Relaxed structures from a DFT study of the reaction O-H* + O-Hf(NEtMe)3* → (O)2Hf(NEtMe)2* + HNEtMe (later ligand exchange; following O-H* + Hf(NEtMe)4 → O-Hf(NEtMe)3* + HNEtMe; the grafted Hf is bonded to one O of the surface) on amorphous SiO2 with 4.1 OH per nm²

They can include metastable forms and reference structures, such as a clean host or a free molecule. Learned potentials proposed many of the starting structures, and made any amorphous part.

A slab (C9H35HfN3O60Si29), relaxed in r2SCAN+rVV10 with the first 34 atoms held:
137
Lattice="12.0481 0 0 -0.1842 12.0409 0 0 0 27.5" pbc="T T F"
H 6.495 8.504 6
H 1.397 2.37 6.221
H 5.891 4.253 6.189
H 11.44 11.547 6.235
O 0.269 11.591 6.618
O 0.771 2.226 6.933
O 8.161 3.645 7.092
H 10.633 4.226 7.212
Si 6.606 3.958 7.436
Si 6.571 8.685 7.449
Si 0.771 0.764 7.654
O 7.192 10.182 7.743
H 2.94 4.14 7.884
Si 9.444 3.98 8.027
O 5.941 2.668 8.148
O 7.549 7.546 8.092
O 5.076 8.57 8.086
O 2.237 0.405 8.21
O 6.488 5.182 8.481
O 9.145 0.083 8.704
O 11.695 0.874 8.784
O 9.067 5.368 8.81
O 3.884 10.753 8.875
O 9.703 2.679 8.951
Si 7.654 6.183 8.968
Si 7.948 10.878 9
Si 3.326 0.06 9.347
Si 10.2 1.178 9.301
Si 4.285 9.267 9.312
O 8.806 9.659 9.647
O 2.968 8.441 9.835
O 6.863 11.426 10.101
O 5.329 9.28 10.562
O 2.308 11.819 10.685
Si 3.003 4.292 9.331
O 2.984 5.887 9.461
O 4.473 1.167 9.664
Si 5.366 2.522 9.679
O 4.38 3.754 9.984
O 1.802 3.572 10.154
O 7.318 6.447 10.524
Si 2.846 7.019 10.576
O 10.324 1.077 10.905
O 6.503 2.645 10.858
Si 9.226 9.497 11.206
O 1.41 6.787 11.299
O 10.716 10.011 11.474
O 11.733 3.233 11.568
O 4.148 7.014 11.56
Si 1.304 3.291 11.674
O 9.021 7.987 11.706
Si 7.099 11.47 11.706
O 9.035 3.167 11.773
Si 10.44 2.34 11.921
Si 7.666 7.126 11.938
Si 4.956 8.396 11.906
Si 7.601 2.437 12.047
O 7.896 0.858 12.079
O 8.224 10.394 12.099
Si 2.028 0.274 12.15
O 1.974 1.907 12.227
O 0.347 11.789 12.385
O 6.412 8.016 12.484
O 1.69 4.556 12.639
O 5.856 11.215 12.705
Si 1.166 6.101 12.757
O 3.931 9.22 12.839
Si 11.462 10.554 12.8
O 7.984 6.077 13.109
O 11.697 6.116 13.35
O 0.26 9.285 13.321
O 2.777 11.601 13.272
O 10.67 1.804 13.418
O 7.243 2.768 13.612
O 1.951 7.139 13.743
O 10.415 11.173 13.897
Si 3.352 10.238 13.958
H 5.563 4.644 14.426
Si 1.152 8.425 14.376
Si 5.94 11.212 14.356
Si 10.314 0.643 14.479
H 8.037 10.508 14.62
H 7.791 4.264 14.668
H 3.826 4.608 14.706
H 4.691 6.154 14.688
Si 8.198 6.408 14.697
O 6.193 0.69 14.85
O 8.744 0.783 14.82
Si 7.415 1.741 14.933
Si 11.274 6.475 14.909
O 9.722 6.887 14.931
O 2.258 9.48 14.89
O 7.145 10.245 14.879
O 4.574 10.603 14.933
C 4.761 5.105 15.007
H 7.175 8.401 15.175
O 7.166 7.443 15.336
O 7.948 4.934 15.36
O 0.101 7.765 15.416
O 11.26 0.957 15.753
H 11.26 4.389 15.792
O 11.644 5.261 15.905
H 3.177 7.036 16.069
O 7.391 2.581 16.253
N 4.985 4.96 16.436
H 11.214 0.401 16.532
H 2.947 4.66 16.845
C 3.366 6.75 17.104
C 3.784 5.286 17.198
H 9.536 3.746 17.331
Hf 6.691 4.212 17.268
H 4.781 2.185 17.412
H 4.147 7.409 17.491
H 2.449 6.923 17.671
H 6.603 0.634 18.145
H 3.959 5.021 18.245
H 9.817 6.12 18.157
H 7.912 7.737 18.177
N 7.769 5.626 18.271
H 6.273 7.095 18.296
C 9.601 3.989 18.397
H 4.809 11.963 18.351
C 5.042 2.088 18.475
C 7.3 6.946 18.635
C 5.665 0.712 18.699
H 10.639 3.846 18.7
C 9.144 5.413 18.673
N 5.901 3.207 18.844
H 8.986 3.266 18.944
H 4.089 2.157 19.024
H 9.257 5.623 19.75
H 7.329 7.097 19.725
H 5.873 0.531 19.754
C 6.07 3.357 20.271
H 6.665 4.248 20.479
H 6.577 2.5 20.736
H 5.1 3.469 20.779

A slab (C9H35HfN3O60Si29), relaxed in r2SCAN+rVV10 with the first 34 atoms held:
137
Lattice="12.0481 0 0 -0.1842 12.0409 0 0 0 27.5" pbc="T T F"
H 6.495 8.504 6
H 1.397 2.37 6.221
H 5.891 4.253 6.189
H 11.44 11.547 6.235
O 0.269 11.591 6.618
O 0.771 2.226 6.933
O 8.161 3.645 7.092
H 10.633 4.226 7.212
Si 6.606 3.958 7.436
Si 6.571 8.685 7.449
Si 0.771 0.764 7.654
O 7.192 10.182 7.743
H 2.94 4.14 7.884
Si 9.444 3.98 8.027
O 5.941 2.668 8.148
O 7.549 7.546 8.092
O 5.076 8.57 8.086
O 2.237 0.405 8.21
O 6.488 5.182 8.481
O 9.145 0.083 8.704
O 11.695 0.874 8.784
O 9.067 5.368 8.81
O 3.884 10.753 8.875
O 9.703 2.679 8.951
Si 7.654 6.183 8.968
Si 7.948 10.878 9
Si 3.326 0.06 9.347
Si 10.2 1.178 9.301
Si 4.285 9.267 9.312
O 8.806 9.659 9.647
O 2.968 8.441 9.835
O 6.863 11.426 10.101
O 5.329 9.28 10.562
O 2.308 11.819 10.685
Si 3.015 4.292 9.329
O 3.001 5.887 9.466
O 4.47 1.166 9.661
Si 5.368 2.516 9.672
O 4.387 3.751 9.988
O 1.809 3.573 10.142
O 7.328 6.415 10.538
Si 2.841 7.021 10.573
O 6.523 2.629 10.822
O 10.351 1.087 10.901
Si 9.197 9.481 11.216
O 1.39 6.796 11.27
O 11.729 3.269 11.535
O 10.684 9.998 11.503
O 4.125 7.03 11.579
Si 1.295 3.303 11.656
O 9.006 7.967 11.714
Si 7.105 11.495 11.705
O 9.049 3.184 11.753
Si 10.451 2.361 11.906
Si 4.958 8.4 11.91
O 7.965 0.866 12.031
Si 7.618 2.44 12.012
Si 7.662 7.09 11.962
Si 2.01 0.276 12.143
O 8.176 10.366 12.103
O 1.944 1.91 12.217
O 0.338 11.771 12.375
O 6.405 7.993 12.48
O 1.683 4.574 12.618
Si 1.155 6.119 12.731
O 5.856 11.337 12.722
Si 11.432 10.561 12.818
O 3.975 9.254 12.86
O 7.956 6.077 13.181
H 4.753 4.247 13.332
O 11.699 6.13 13.346
O 2.763 11.617 13.27
O 10.716 1.831 13.4
O 0.219 9.296 13.374
O 7.194 2.775 13.536
O 1.954 7.159 13.707
O 10.384 11.214 13.893
Si 3.365 10.271 13.963
H 3.808 5.499 14.167
C 4.673 4.833 14.26
H 5.554 5.481 14.309
H 3.322 2.695 14.379
Si 1.16 8.43 14.379
Si 5.935 11.327 14.374
Si 10.318 0.695 14.469
H 8.031 10.604 14.622
Si 8.182 6.529 14.742
O 8.752 0.877 14.801
O 6.216 0.786 14.924
Si 7.434 1.864 14.9
Si 11.218 6.513 14.881
O 9.709 7.056 14.86
O 2.274 9.486 14.881
O 7.138 10.343 14.877
O 4.567 10.7 14.94
H 7.143 8.554 15.063
H 1.999 4.681 15.318
O 7.141 7.607 15.288
C 3.452 3.081 15.4
N 4.595 3.976 15.43
O 0.149 7.716 15.431
H 8.401 4.4 15.56
O 11.276 0.968 15.745
H 1.304 3.076 15.69
O 7.907 5.225 15.687
O 11.216 5.209 15.833
C 2.155 3.745 15.864
H -0.041 4.667 15.914
H 4.363 7.12 15.867
H 3.65 2.218 16.041
O 7.5 2.787 16.176
H 11.135 0.476 16.554
Hf 6.037 4.165 16.826
H 2.213 3.979 16.93
C 4.028 7.172 16.905
H 3.444 8.085 17.027
H 5.406 1.301 17.129
H 3.377 6.315 17.097
H 5.866 8.031 17.602
N 5.98 5.952 17.79
C 5.216 7.176 17.848
C 5.321 1.556 18.189
N 5.335 3.008 18.333
H 7.86 6.829 18.26
H 4.342 1.171 18.517
H 7.407 1.188 18.594
H 7.756 5.09 18.555
C 7.181 6.031 18.597
H 6.191 11.8 18.784
C 6.434 0.838 18.946
H 4.867 7.344 18.881
C 4.869 3.436 19.639
H 4.84 4.524 19.683
H 6.955 6.201 19.66
H 3.855 3.058 19.835
H 6.372 1.017 20.021
H 5.51 3.08 20.456

A slab (C9H35HfN3O60Si29), relaxed in r2SCAN+rVV10 with the first 34 atoms held:
137
Lattice="12.0481 0 0 -0.1842 12.0409 0 0 0 27.5" pbc="T T F"
H 6.495 8.504 6
H 1.397 2.37 6.221
H 5.891 4.253 6.189
H 11.44 11.547 6.235
O 0.269 11.591 6.618
O 0.771 2.226 6.933
O 8.161 3.645 7.092
H 10.633 4.226 7.212
Si 6.606 3.958 7.436
Si 6.571 8.685 7.449
Si 0.771 0.764 7.654
O 7.192 10.182 7.743
H 2.94 4.14 7.884
Si 9.444 3.98 8.027
O 5.941 2.668 8.148
O 7.549 7.546 8.092
O 5.076 8.57 8.086
O 2.237 0.405 8.21
O 6.488 5.182 8.481
O 9.145 0.083 8.704
O 11.695 0.874 8.784
O 9.067 5.368 8.81
O 3.884 10.753 8.875
O 9.703 2.679 8.951
Si 7.654 6.183 8.968
Si 7.948 10.878 9
Si 3.326 0.06 9.347
Si 10.2 1.178 9.301
Si 4.285 9.267 9.312
O 8.806 9.659 9.647
O 2.968 8.441 9.835
O 6.863 11.426 10.101
O 5.329 9.28 10.562
O 2.308 11.819 10.685
Si 3.016 4.292 9.329
O 3.002 5.887 9.466
O 4.47 1.167 9.662
Si 5.368 2.516 9.673
O 4.388 3.752 9.988
O 1.812 3.573 10.144
O 7.326 6.415 10.538
Si 2.841 7.021 10.573
O 6.524 2.63 10.822
O 10.352 1.088 10.901
Si 9.196 9.479 11.216
O 1.391 6.794 11.27
O 11.732 3.27 11.537
O 10.683 9.994 11.503
O 4.123 7.03 11.581
Si 1.298 3.302 11.658
O 9.004 7.965 11.714
Si 7.106 11.496 11.705
O 9.051 3.185 11.753
Si 10.453 2.361 11.905
Si 4.957 8.401 11.91
O 7.966 0.867 12.031
Si 7.62 2.441 12.012
Si 7.66 7.089 11.961
Si 2.008 0.275 12.142
O 8.176 10.366 12.103
O 1.946 1.91 12.22
O 0.332 11.776 12.368
O 6.405 7.994 12.48
O 1.688 4.572 12.622
Si 1.155 6.116 12.73
O 5.856 11.34 12.722
Si 11.433 10.563 12.815
O 3.975 9.255 12.861
O 7.951 6.074 13.179
O 11.698 6.125 13.345
O 2.752 11.61 13.274
O 10.718 1.832 13.4
H 4.811 4.495 13.435
O 0.229 9.304 13.372
O 7.197 2.776 13.536
O 1.951 7.157 13.707
O 10.387 11.213 13.893
Si 3.363 10.268 13.966
H 3.76 5.598 14.349
H 3.367 2.784 14.36
C 4.666 4.985 14.41
Si 1.159 8.43 14.378
Si 5.934 11.329 14.374
Si 10.321 0.694 14.467
H 5.491 5.69 14.553
H 8.03 10.617 14.641
Si 8.176 6.525 14.74
O 8.754 0.872 14.798
O 6.219 0.788 14.925
Si 7.44 1.862 14.898
Si 11.216 6.509 14.878
O 9.705 7.047 14.86
O 2.283 9.472 14.889
O 7.135 10.344 14.878
O 4.565 10.705 14.939
H 7.149 8.557 15.063
O 7.144 7.61 15.287
C 3.481 3.119 15.402
H 1.999 4.694 15.357
O 0.142 7.717 15.425
N 4.612 4.022 15.498
H 8.363 4.387 15.537
O 11.278 0.968 15.744
H 1.331 3.071 15.691
O 7.893 5.224 15.686
O 11.218 5.208 15.835
C 2.172 3.749 15.882
H -0.039 4.666 15.916
H 3.679 2.225 15.999
O 7.514 2.783 16.175
H 11.132 0.478 16.554
Hf 6.066 4.14 16.887
H 4.101 6.511 16.899
H 2.227 3.958 16.953
H 5.393 1.271 17.113
H 5.256 7.841 17.098
C 4.863 6.926 17.564
N 5.912 5.955 17.806
H 8.523 5.07 18.125
C 5.347 1.497 18.181
H 7.45 7.348 18.157
N 5.368 2.945 18.367
H 4.38 1.104 18.533
H 7.445 1.117 18.5
H 4.365 7.216 18.502
C 6.957 6.493 18.65
H 6.234 11.725 18.687
C 6.485 0.758 18.878
C 7.995 5.439 19.01
H 7.531 4.591 19.523
H 6.515 6.892 19.579
C 4.911 3.336 19.687
H 8.757 5.85 19.674
H 4.886 4.423 19.765
H 3.899 2.953 19.883
H 6.463 0.905 19.959
H 5.559 2.955 20.488

A slab (C9H35HfN3O60Si29), relaxed in r2SCAN+rVV10 with the first 34 atoms held:
137
Lattice="12.0481 0 0 -0.1842 12.0409 0 0 0 27.5" pbc="T T F"
H 6.495 8.504 6
H 1.397 2.37 6.221
H 5.891 4.253 6.189
H 11.44 11.547 6.236
O 0.269 11.59 6.618
O 0.771 2.226 6.933
O 8.161 3.645 7.092
H 10.634 4.226 7.212
Si 6.606 3.958 7.436
Si 6.571 8.685 7.449
Si 0.771 0.764 7.654
O 7.192 10.182 7.744
H 2.94 4.14 7.884
Si 9.444 3.98 8.027
O 5.941 2.668 8.148
O 7.549 7.546 8.092
O 5.076 8.57 8.086
O 2.237 0.405 8.21
O 6.488 5.182 8.481
O 9.145 0.083 8.704
O 11.695 0.874 8.784
O 9.067 5.368 8.81
O 3.884 10.753 8.875
O 9.703 2.679 8.951
Si 7.654 6.183 8.968
Si 7.948 10.878 9
Si 3.326 0.06 9.346
Si 10.2 1.178 9.301
Si 4.285 9.267 9.312
O 8.806 9.659 9.647
O 2.968 8.441 9.835
O 6.863 11.426 10.101
O 5.329 9.28 10.562
O 2.308 11.819 10.685
Si 3.018 4.293 9.327
O 3.015 5.888 9.461
O 4.471 1.163 9.659
Si 5.366 2.512 9.669
O 4.384 3.744 9.991
O 1.804 3.581 10.134
O 7.319 6.417 10.536
Si 2.847 7.02 10.569
O 6.529 2.61 10.809
O 10.345 1.095 10.903
Si 9.195 9.47 11.215
O 1.397 6.794 11.261
O 11.721 3.281 11.528
O 10.678 9.998 11.503
Si 1.287 3.311 11.645
O 4.128 7.029 11.579
O 8.999 7.957 11.714
Si 7.106 11.487 11.705
O 9.035 3.179 11.77
Si 10.448 2.367 11.913
Si 4.959 8.4 11.91
Si 7.607 2.43 12.011
Si 7.656 7.078 11.966
Si 2.002 0.282 12.139
O 7.961 0.855 12.059
O 8.17 10.351 12.101
O 1.938 1.918 12.207
O 0.327 11.787 12.376
O 6.402 7.986 12.496
O 1.69 4.58 12.608
Si 1.168 6.126 12.728
O 5.859 11.312 12.722
O 3.969 9.26 12.848
Si 11.402 10.592 12.821
O 7.949 6.042 13.166
O 11.71 6.137 13.333
O 2.761 11.629 13.269
O 10.729 1.854 13.407
O 0.202 9.335 13.388
O 7.122 2.769 13.517
O 1.957 7.188 13.689
O 10.32 11.253 13.854
Si 3.368 10.28 13.953
H 2.83 3.372 14.331
Si 1.162 8.46 14.358
Si 5.961 11.265 14.371
Si 10.332 0.722 14.498
H 8.022 10.389 14.494
Si 8.277 6.427 14.723
O 9.736 7.15 14.76
O 6.26 0.714 14.942
O 8.793 1.053 14.885
Si 7.378 1.877 14.878
Si 11.229 6.55 14.854
O 2.283 9.496 14.877
O 7.137 10.245 14.852
O 4.574 10.681 14.936
H 3.873 5.331 15.124
H 7.035 8.271 15.146
H 1.552 2.58 15.252
C 2.511 3.113 15.343
O 7.142 7.34 15.396
O 0.167 7.741 15.423
O 8.417 5.059 15.603
O 11.329 0.742 15.749
H 3.24 2.403 15.756
O 11.277 5.276 15.839
H 9.334 4.903 15.889
H 7.493 3.718 16.066
O 7.176 2.799 16.17
N 2.39 4.308 16.178
C 3.631 5.068 16.166
H 11.554 1.526 16.311
H 4.455 4.428 16.516
H 2.764 6.988 16.658
H 4.508 6.879 16.916
C 3.568 6.33 17
H 9.569 3.045 17.097
Hf 0.585 4.401 17.061
H 2.091 1.734 17.548
N 0.122 2.489 17.724
H 0.456 7.387 17.742
H 0.86 0.505 17.858
C 1.167 1.532 18.089
C 9.85 3.205 18.139
H 3.39 6.1 18.052
H 10.129 4.257 18.284
H 10.633 1.224 18.402
C 10.97 2.263 18.532
H 8.955 3.029 18.736
N 0.709 5.537 18.71
C 0.582 6.984 18.747
H 1.388 1.581 19.164
H 1.483 7.443 19.177
H 11.769 7.31 19.341
H 11.212 2.378 19.6
H 1.251 3.888 19.867
C 1.012 4.948 20.009
H 1.922 5.417 20.414
H 11.017 4.612 20.648
C 11.932 5.069 21.029
H 11.715 6.111 21.267
H 0.157 4.567 21.96

A slab (C9H35HfN3O60Si29), relaxed in r2SCAN+rVV10 with the first 34 atoms held:
137
Lattice="12.0481 0 0 -0.1842 12.0409 0 0 0 30" pbc="T T F"
H 6.495 8.504 6
H 1.397 2.37 6.221
H 5.891 4.253 6.189
H 11.44 11.547 6.236
O 0.269 11.59 6.618
O 0.771 2.226 6.933
O 8.161 3.645 7.092
H 10.634 4.226 7.212
Si 6.606 3.958 7.436
Si 6.571 8.685 7.449
Si 0.771 0.764 7.654
O 7.192 10.182 7.744
H 2.94 4.14 7.884
Si 9.444 3.98 8.027
O 5.941 2.668 8.148
O 7.549 7.546 8.092
O 5.076 8.57 8.086
O 2.237 0.405 8.21
O 6.488 5.182 8.481
O 9.145 0.083 8.704
O 11.695 0.874 8.784
O 9.067 5.368 8.81
O 3.884 10.753 8.875
O 9.703 2.679 8.951
Si 7.654 6.183 8.968
Si 7.948 10.878 9
Si 3.326 0.06 9.346
Si 10.2 1.178 9.301
Si 4.285 9.267 9.312
O 8.806 9.659 9.647
O 2.968 8.441 9.835
O 6.863 11.426 10.101
O 5.329 9.28 10.562
O 2.308 11.819 10.685
Si 3.018 4.293 9.327
O 3.015 5.888 9.461
O 4.471 1.163 9.66
Si 5.366 2.512 9.669
O 4.384 3.744 9.991
O 1.804 3.581 10.133
O 7.32 6.418 10.536
Si 2.848 7.02 10.568
O 6.529 2.611 10.808
O 10.346 1.095 10.903
Si 9.196 9.471 11.215
O 1.396 6.793 11.259
O 11.721 3.282 11.528
O 10.678 9.998 11.502
Si 1.287 3.311 11.646
O 4.128 7.028 11.578
O 8.999 7.957 11.715
Si 7.106 11.487 11.705
O 9.036 3.18 11.771
Si 10.448 2.367 11.913
Si 4.959 8.399 11.91
Si 7.607 2.431 12.011
Si 7.656 7.078 11.966
Si 2.003 0.282 12.139
O 7.961 0.856 12.058
O 8.17 10.352 12.101
O 1.939 1.918 12.207
O 0.328 11.787 12.377
O 6.402 7.985 12.496
O 1.69 4.58 12.608
Si 1.168 6.127 12.726
O 5.859 11.314 12.722
O 3.968 9.26 12.847
Si 11.402 10.592 12.821
O 7.949 6.042 13.167
O 11.71 6.138 13.331
O 2.762 11.629 13.269
O 10.73 1.854 13.408
O 0.201 9.334 13.388
O 7.12 2.768 13.516
O 1.957 7.187 13.689
O 10.319 11.253 13.853
Si 3.368 10.28 13.953
H 2.842 3.366 14.324
Si 1.162 8.459 14.358
Si 5.961 11.265 14.372
Si 10.331 0.721 14.498
H 8.021 10.385 14.485
Si 8.278 6.425 14.724
O 9.736 7.149 14.761
O 6.258 0.714 14.942
O 8.791 1.052 14.883
Si 7.376 1.876 14.878
Si 11.23 6.549 14.852
O 2.281 9.497 14.877
O 7.138 10.246 14.852
O 4.574 10.68 14.936
H 3.868 5.335 15.108
H 7.034 8.268 15.149
H 1.563 2.572 15.242
C 2.521 3.107 15.335
O 7.142 7.337 15.398
O 0.167 7.739 15.423
O 8.419 5.058 15.604
O 11.326 0.741 15.749
H 3.251 2.399 15.75
O 11.28 5.273 15.834
H 9.336 4.899 15.887
H 7.496 3.717 16.068
O 7.176 2.798 16.17
N 2.395 4.303 16.168
C 3.632 5.071 16.151
H 11.557 1.523 16.313
H 4.461 4.435 16.497
H 2.753 6.982 16.651
H 4.5 6.888 16.892
C 3.566 6.332 16.985
H 9.573 3.043 17.09
Hf 0.589 4.395 17.051
H 2.094 1.723 17.54
N 0.125 2.481 17.712
H 0.435 7.388 17.753
H 0.861 0.498 17.859
H 3.401 6.101 18.04
C 1.169 1.526 18.082
C 9.856 3.207 18.132
H 10.136 4.258 18.274
H 10.635 1.225 18.404
C 10.975 2.264 18.526
H 8.961 3.033 18.73
N 0.722 5.533 18.698
C 0.577 6.977 18.753
H 1.39 1.581 19.158
H 1.476 7.444 19.178
H 11.766 7.284 19.36
H 11.222 2.385 19.593
H 1.299 3.875 19.825
C 1.063 4.934 19.983
H 1.985 5.399 20.366
H 11.082 4.607 20.67
C -0.036 5.045 21.036
H 11.814 6.083 21.303
H 0.257 4.518 21.947

A slab (C9H35HfN3O60Si29), relaxed in r2SCAN+rVV10 with the first 34 atoms held:
137
Lattice="12.0481 0 0 -0.1842 12.0409 0 0 0 30" pbc="T T F"
H 6.495 8.504 6
H 1.397 2.37 6.221
H 5.891 4.253 6.189
H 11.44 11.547 6.236
O 0.269 11.59 6.618
O 0.771 2.226 6.933
O 8.161 3.645 7.092
H 10.634 4.226 7.212
Si 6.606 3.958 7.436
Si 6.571 8.685 7.449
Si 0.771 0.764 7.654
O 7.192 10.182 7.744
H 2.94 4.14 7.884
Si 9.444 3.98 8.027
O 5.941 2.668 8.148
O 7.549 7.546 8.092
O 5.076 8.57 8.086
O 2.237 0.405 8.21
O 6.488 5.182 8.481
O 9.145 0.083 8.704
O 11.695 0.874 8.784
O 9.067 5.368 8.81
O 3.884 10.753 8.875
O 9.703 2.679 8.951
Si 7.654 6.183 8.968
Si 7.948 10.878 9
Si 3.326 0.06 9.346
Si 10.2 1.178 9.301
Si 4.285 9.267 9.312
O 8.806 9.659 9.647
O 2.968 8.441 9.835
O 6.863 11.426 10.101
O 5.329 9.28 10.562
O 2.308 11.819 10.685
Si 3.019 4.293 9.326
O 3.018 5.889 9.46
O 4.471 1.163 9.659
Si 5.366 2.512 9.669
O 4.385 3.744 9.991
O 1.803 3.584 10.133
O 7.32 6.418 10.536
Si 2.848 7.02 10.568
O 6.529 2.61 10.809
O 10.345 1.095 10.903
Si 9.196 9.47 11.215
O 1.397 6.791 11.259
O 11.72 3.282 11.526
O 10.678 9.999 11.502
Si 1.286 3.312 11.645
O 4.128 7.029 11.58
O 9 7.957 11.714
Si 7.106 11.487 11.705
O 9.035 3.179 11.771
Si 10.448 2.367 11.913
Si 4.959 8.4 11.911
Si 7.607 2.43 12.012
Si 7.656 7.079 11.966
Si 2.002 0.282 12.139
O 7.962 0.855 12.059
O 8.169 10.35 12.101
O 1.938 1.919 12.204
O 0.328 11.787 12.377
O 6.402 7.986 12.495
O 1.689 4.58 12.61
Si 1.168 6.127 12.727
O 5.859 11.314 12.722
O 3.969 9.261 12.848
Si 11.402 10.592 12.82
O 7.95 6.043 13.167
O 11.709 6.141 13.33
O 2.763 11.631 13.269
O 10.732 1.855 13.407
O 0.2 9.334 13.387
O 7.122 2.768 13.518
O 1.956 7.19 13.688
O 10.318 11.253 13.852
Si 3.369 10.282 13.953
H 2.865 3.325 14.296
Si 1.162 8.461 14.359
Si 5.962 11.265 14.371
Si 10.336 0.722 14.498
H 8.02 10.382 14.48
Si 8.276 6.428 14.724
O 9.736 7.151 14.763
O 7.139 10.244 14.849
O 6.263 0.713 14.944
O 8.796 1.054 14.886
Si 7.381 1.876 14.88
Si 11.23 6.552 14.851
O 2.282 9.498 14.877
O 4.575 10.681 14.936
H 3.831 5.35 15.017
H 7.036 8.275 15.147
H 1.61 2.524 15.24
C 2.554 3.085 15.315
O 7.141 7.344 15.395
O 0.166 7.742 15.424
O 8.414 5.061 15.606
O 11.335 0.74 15.746
H 3.304 2.407 15.745
O 11.282 5.276 15.834
H 9.328 4.905 15.897
H 7.493 3.717 16.069
N 2.403 4.298 16.118
C 3.622 5.095 16.067
O 7.179 2.797 16.172
H 11.575 1.522 16.311
H 4.472 4.484 16.406
H 2.692 6.979 16.584
H 4.452 6.956 16.741
C 3.546 6.367 16.886
Hf 0.608 4.394 17.021
H 9.597 3.074 17.094
H 2.112 1.721 17.522
N 0.141 2.476 17.692
H 0.245 7.412 17.822
H 0.882 0.496 17.852
H 3.439 6.148 17.951
C 1.188 1.527 18.068
C 9.881 3.217 18.138
H 10.17 4.263 18.3
H 10.644 1.226 18.382
C 10.995 2.26 18.513
N 0.797 5.56 18.639
H 8.985 3.038 18.733
C 0.552 6.983 18.775
H 1.412 1.589 19.143
H 1.466 7.505 19.095
H 11.816 7.201 19.509
H 11.25 2.367 19.579
H 1.67 3.917 19.588
C 1.373 4.947 19.83
H 2.301 5.475 20.097
H 11.551 4.419 20.787
C 0.44 4.919 21.037
H 0.205 5.926 21.384
H 0.907 4.383 21.866

A slab (C6H26HfN2O60Si29), relaxed in r2SCAN+rVV10 with the first 34 atoms held:
124
Lattice="12.0481 0 0 -0.1842 12.0409 0 0 0 30" pbc="T T F"
H 6.495 8.504 6
H 1.397 2.37 6.221
H 5.891 4.253 6.189
H 11.44 11.547 6.236
O 0.269 11.59 6.618
O 0.771 2.226 6.933
O 8.161 3.645 7.092
H 10.634 4.226 7.212
Si 6.606 3.958 7.436
Si 6.571 8.685 7.449
Si 0.771 0.764 7.654
O 7.192 10.182 7.744
H 2.94 4.14 7.884
Si 9.444 3.98 8.027
O 5.941 2.668 8.148
O 7.549 7.546 8.092
O 5.076 8.57 8.086
O 2.237 0.405 8.21
O 6.488 5.182 8.481
O 9.145 0.083 8.704
O 11.695 0.874 8.784
O 9.067 5.368 8.81
O 3.884 10.753 8.875
O 9.703 2.679 8.951
Si 7.654 6.183 8.968
Si 7.948 10.878 9
Si 3.326 0.06 9.346
Si 10.2 1.178 9.301
Si 4.285 9.267 9.312
O 8.806 9.659 9.647
O 2.968 8.441 9.835
O 6.863 11.426 10.101
O 5.329 9.28 10.562
O 2.308 11.819 10.685
Si 3.021 4.291 9.32
O 3.029 5.889 9.426
O 4.466 1.165 9.656
Si 5.359 2.514 9.663
O 4.387 3.751 9.988
O 1.815 3.568 10.126
O 7.324 6.418 10.535
Si 2.851 7.008 10.544
O 6.514 2.611 10.802
O 10.337 1.105 10.902
O 1.39 6.755 11.205
Si 9.176 9.494 11.238
O 11.723 3.297 11.488
Si 1.292 3.298 11.636
O 4.13 7.011 11.557
O 10.622 10.058 11.636
O 9.006 3.208 11.717
O 8.995 7.972 11.714
Si 7.079 11.501 11.707
Si 10.426 2.413 11.864
Si 4.956 8.383 11.901
Si 7.591 2.445 12
Si 7.659 7.082 11.963
Si 1.998 0.259 12.145
O 7.94 0.869 12.062
O 8.13 10.359 12.114
O 1.92 1.898 12.206
O 0.332 11.76 12.415
O 6.398 7.976 12.491
O 1.709 4.563 12.596
Si 1.16 6.105 12.677
O 5.82 11.326 12.707
O 3.962 9.226 12.848
Si 11.375 10.631 12.953
O 7.96 6.047 13.161
O 11.702 6.085 13.272
O 2.751 11.58 13.264
O 10.67 1.945 13.372
O 7.104 2.802 13.501
O 1.927 7.197 13.617
O 0.084 9.333 13.561
Si 3.344 10.227 13.957
O 10.416 11.399 14.049
Si 1.116 8.391 14.401
Si 5.918 11.281 14.357
Si 10.308 0.905 14.558
H 8.015 10.522 14.59
H 3.208 2.042 14.668
Si 8.275 6.427 14.722
Si 11.245 6.374 14.832
O 9.776 7.042 14.795
O 6.192 0.742 14.902
O 8.728 1.082 14.875
Si 7.312 1.903 14.866
H 3.18 4.462 14.86
O 2.26 9.435 14.879
O 7.116 10.297 14.857
O 4.551 10.656 14.93
H 7.083 8.328 15.112
H 1.868 1.115 15.333
O 7.183 7.401 15.373
O 0.209 7.526 15.445
C 2.585 1.909 15.563
O 11.228 4.979 15.645
O 8.313 5.056 15.61
O 11.19 1.418 15.798
N 1.833 3.141 15.806
C 2.661 4.339 15.818
H 9.23 4.829 15.834
H 2.05 5.232 15.985
H 7.391 3.732 16.079
O 7.087 2.807 16.166
Hf 11.964 3.198 16.31
H 3.941 0.527 16.511
H 3.416 4.311 16.611
C 3.452 1.474 16.739
H 4.239 2.198 16.955
H 9.588 2.481 17.489
H 2.841 1.34 17.634
H 9.523 4.241 17.828
C 9.616 3.247 18.273
N 0.033 3.291 18.32
H 2.108 3.522 18.548
H 8.717 3.083 18.868
C 10.873 3.158 19.121
C 1.213 3.402 19.156
H 10.887 2.204 19.67
H 1.346 2.509 19.782
H 1.137 4.266 19.83
H 10.849 3.953 19.881
